Relaxed surfaces of Sr3Pd2O5 (Immm)

Miller indices refer to the conventional cell with roughly a = 3.5 Å, b = 4.0 Å, c = 20.9 Å. A slab's termination, or an adsorbate's site, needn't be the most stable one. Unless it was free, the lattice is the bulk crystal's, which may come from another functional.

A (001) slab (5 O, 2 Pd and 3 Sr atoms), relaxed in r2SCAN with the first 2 atoms held:
10
Lattice="3.5025 0 0 0 4.0198 0 0 0 23.564" pbc="T T F"
O 0 0 11.782
Sr 1.751 2.01 11.782
O 0 0 7.699
Sr 1.751 2.01 7.911
Pd 0 0 9.718
O 0 2.01 9.747
Pd 0 0 13.846
O 0 2.01 13.817
Sr 1.751 2.01 15.653
O 0 0 15.865
